Relaxed structures: Fm-3m Ag(100) on Pnma CaH2(001)

10 cells of Ag(100) on 4 of CaH2(001), with [011] along [100]; the film is strained by +1.9% and −1.8% in the plane and +0.0% along its normal. The learned potential PET-MAD placed the film on the substrate, for up to three pairs of terminations. DFT then relaxed up to 6 Å on each side of the interface, with the rest of the substrate held and the rest of the film rigid, and the same atoms of each slab alone.

The interface (Ag60Ca48H96), relaxed in r2SCAN+rVV10:
204
Lattice="0 5.8846 0 -14.1713 0 0 0 0 44.8" pbc="T T F"
H -11.517 3.159 6.977
H -7.974 3.159 6.977
H -4.431 3.159 6.977
H -0.889 3.159 6.977
H -13.289 0.756 7.436
H -9.746 0.756 7.436
H -6.203 0.756 7.436
H -2.66 0.756 7.436
Ca -13.285 4.405 7.464
Ca -9.742 4.405 7.464
Ca -6.199 4.405 7.464
Ca -2.656 4.405 7.464
H -11.514 5.096 8.596
H -7.971 5.096 8.596
H -4.429 5.096 8.596
H -0.886 5.096 8.596
Ca -11.516 1.442 8.705
Ca -7.973 1.442 8.705
Ca -4.43 1.442 8.705
Ca -0.887 1.442 8.705
H -13.288 3.072 9.303
H -9.745 3.072 9.303
H -6.203 3.072 9.303
H -2.66 3.072 9.303
H -13.284 0.136 10.216
H -9.742 0.136 10.216
H -6.199 0.136 10.216
H -2.656 0.136 10.216
Ca -11.514 4.358 10.671
Ca -7.972 4.358 10.671
Ca -4.429 4.358 10.671
Ca -0.886 4.358 10.671
H -11.514 2.085 10.912
H -7.971 2.085 10.912
H -4.428 2.085 10.912
H -0.886 2.085 10.912
H -13.286 3.787 11.867
H -9.743 3.787 11.867
H -6.2 3.787 11.867
H -2.657 3.787 11.867
Ca -13.286 1.533 12.139
Ca -9.743 1.533 12.139
Ca -6.2 1.533 12.139
Ca -2.657 1.533 12.139
H -11.514 5.726 12.568
H -7.971 5.726 12.568
H -4.428 5.726 12.568
H -0.886 5.726 12.568
H -11.514 2.784 13.572
H -7.971 2.784 13.572
H -4.428 2.784 13.572
H -0.886 2.784 13.572
Ca -13.286 4.475 14.002
Ca -9.743 4.475 14.002
Ca -6.2 4.475 14.002
Ca -2.657 4.475 14.002
H -13.286 0.845 14.274
H -9.743 0.845 14.274
H -6.2 0.845 14.274
H -2.657 0.845 14.274
H -11.514 5.04 15.248
H -7.971 5.04 15.248
H -4.428 5.04 15.248
H -0.886 5.04 15.248
Ca -11.514 1.41 15.52
Ca -7.971 1.41 15.52
Ca -4.428 1.41 15.52
Ca -0.886 1.41 15.52
H -13.286 3.101 15.95
H -9.743 3.101 15.95
H -6.2 3.101 15.95
H -2.657 3.101 15.95
H -13.286 0.158 16.954
H -9.743 0.158 16.954
H -6.2 0.158 16.954
H -2.657 0.158 16.954
Ca -11.514 4.352 17.383
Ca -7.971 4.352 17.383
Ca -4.428 4.352 17.383
Ca -0.886 4.352 17.383
H -11.514 2.097 17.656
H -7.971 2.097 17.656
H -4.428 2.097 17.656
H -0.886 2.097 17.656
H -13.286 3.787 18.63
H -9.743 3.787 18.63
H -6.2 3.787 18.63
H -2.657 3.787 18.63
Ca -13.286 1.533 18.902
Ca -9.743 1.533 18.902
Ca -6.2 1.533 18.902
Ca -2.657 1.533 18.902
H -11.514 5.726 19.331
H -7.971 5.726 19.331
H -4.428 5.726 19.331
H -0.886 5.726 19.331
H -11.514 2.784 20.336
H -7.971 2.784 20.336
H -4.428 2.784 20.336
H -0.886 2.784 20.336
Ca -13.286 4.475 20.765
Ca -9.743 4.475 20.765
Ca -6.2 4.475 20.765
Ca -2.657 4.475 20.765
H -13.29 0.844 21.003
H -9.742 0.834 20.984
H -6.195 0.844 21.002
H -2.657 0.84 21.016
H -11.516 5.016 21.984
H -7.969 5.016 21.984
H -4.426 5.015 22.012
H -0.888 5.015 22.013
Ca -11.502 1.402 22.202
Ca -7.982 1.402 22.202
Ca -4.429 1.401 22.234
Ca -0.885 1.401 22.235
H -9.743 3.064 22.668
H -2.657 3.083 22.733
H -13.299 3.07 22.759
H -6.184 3.069 22.755
H -9.742 0.175 23.545
H -13.269 0.131 23.563
H -6.214 0.134 23.563
H -2.656 0.078 23.647
Ca -11.513 4.396 24.165
Ca -7.969 4.397 24.165
Ca -4.426 4.366 24.216
Ca -0.886 4.367 24.218
H -4.399 2.139 24.328
H -0.912 2.139 24.328
H -11.493 2.188 24.259
H -7.989 2.189 24.258
Ca -13.223 1.54 25.344
Ca -6.259 1.544 25.345
H -9.743 3.797 25.342
Ca -9.74 1.59 25.378
Ca -2.656 1.43 25.463
H -13.349 3.753 25.575
H -6.136 3.756 25.56
H -2.653 3.74 25.678
H -11.452 0.141 25.812
H -8.026 0.141 25.812
H -4.576 0.13 25.901
H -0.735 0.131 25.902
Ag -11.253 0.28 27.693
Ag -8.207 0.278 27.692
Ag -13.939 3.358 27.677
Ag -5.509 3.351 27.684
Ag -2.64 3.458 27.694
Ag -14.137 0.332 27.808
Ag -5.314 0.328 27.801
Ag -11.127 3.259 27.768
Ag -8.32 3.255 27.77
Ag -2.639 0.415 28.13
Ag -9.726 1.747 29.701
Ag -12.568 1.808 29.718
Ag -6.883 1.801 29.718
Ag -9.725 4.77 29.74
Ag -4.093 1.961 29.806
Ag -1.186 1.965 29.805
Ag -12.564 4.766 29.778
Ag -6.887 4.765 29.776
Ag -4.08 4.749 29.878
Ag -1.199 4.749 29.879
Ag -13.966 0.387 31.822
Ag -11.138 0.357 31.806
Ag -8.312 0.356 31.807
Ag -5.484 0.386 31.823
Ag -2.639 0.405 31.811
Ag -11.126 3.283 31.787
Ag -8.323 3.282 31.786
Ag -13.937 3.309 31.857
Ag -5.513 3.308 31.855
Ag -2.64 3.318 31.878
Ag -12.559 1.84 33.867
Ag -9.725 1.84 33.867
Ag -6.891 1.84 33.867
Ag -4.056 1.84 33.867
Ag -1.222 1.84 33.867
Ag -12.559 4.782 33.867
Ag -9.725 4.782 33.867
Ag -6.891 4.782 33.867
Ag -4.056 4.782 33.867
Ag -1.222 4.782 33.867
Ag -13.981 0.367 35.914
Ag -11.146 0.367 35.914
Ag -8.312 0.367 35.914
Ag -5.478 0.367 35.914
Ag -2.644 0.367 35.914
Ag -13.981 3.31 35.914
Ag -11.146 3.31 35.914
Ag -8.312 3.31 35.914
Ag -5.478 3.31 35.914
Ag -2.644 3.31 35.914
Ag -12.564 1.84 37.919
Ag -9.73 1.84 37.919
Ag -6.896 1.84 37.919
Ag -4.062 1.84 37.919
Ag -1.227 1.84 37.919
Ag -12.564 4.782 37.919
Ag -9.73 4.782 37.919
Ag -6.896 4.782 37.919
Ag -4.062 4.782 37.919
Ag -1.227 4.782 37.919

The strained slab of Fm-3m Ag(100) alone (Ag60), relaxed in r2SCAN+rVV10:
60
Lattice="0 5.8846 0 -14.1713 0 0 0 0 24" pbc="T T F"
Ag -13.973 0.381 6.928
Ag -11.138 0.381 6.928
Ag -8.304 0.381 6.928
Ag -5.47 0.381 6.928
Ag -2.635 0.381 6.928
Ag -13.973 3.323 6.928
Ag -11.138 3.323 6.928
Ag -8.304 3.323 6.928
Ag -5.47 3.323 6.928
Ag -2.635 3.323 6.928
Ag -12.555 1.851 8.934
Ag -9.72 1.851 8.934
Ag -6.886 1.851 8.934
Ag -4.052 1.851 8.934
Ag -1.218 1.851 8.934
Ag -12.555 4.793 8.934
Ag -9.72 4.793 8.934
Ag -6.886 4.793 8.934
Ag -4.052 4.793 8.934
Ag -1.218 4.793 8.934
Ag -13.97 0.379 10.98
Ag -11.136 0.379 10.98
Ag -8.302 0.379 10.98
Ag -5.468 0.379 10.98
Ag -2.633 0.379 10.98
Ag -13.97 3.321 10.98
Ag -11.136 3.321 10.98
Ag -8.302 3.321 10.98
Ag -5.468 3.321 10.98
Ag -2.633 3.321 10.98
Ag -12.552 1.85 13.02
Ag -9.717 1.85 13.02
Ag -6.883 1.85 13.02
Ag -4.049 1.85 13.02
Ag -1.214 1.85 13.02
Ag -12.552 4.792 13.02
Ag -9.717 4.792 13.02
Ag -6.883 4.792 13.02
Ag -4.049 4.792 13.02
Ag -1.214 4.792 13.02
Ag -13.973 0.377 15.067
Ag -11.139 0.377 15.067
Ag -8.305 0.377 15.067
Ag -5.47 0.377 15.067
Ag -2.636 0.377 15.067
Ag -13.973 3.32 15.067
Ag -11.139 3.32 15.067
Ag -8.305 3.32 15.067
Ag -5.47 3.32 15.067
Ag -2.636 3.32 15.067
Ag -12.557 1.85 17.072
Ag -9.723 1.85 17.072
Ag -6.888 1.85 17.072
Ag -4.054 1.85 17.072
Ag -1.22 1.85 17.072
Ag -12.557 4.792 17.072
Ag -9.723 4.792 17.072
Ag -6.888 4.792 17.072
Ag -4.054 4.792 17.072
Ag -1.22 4.792 17.072
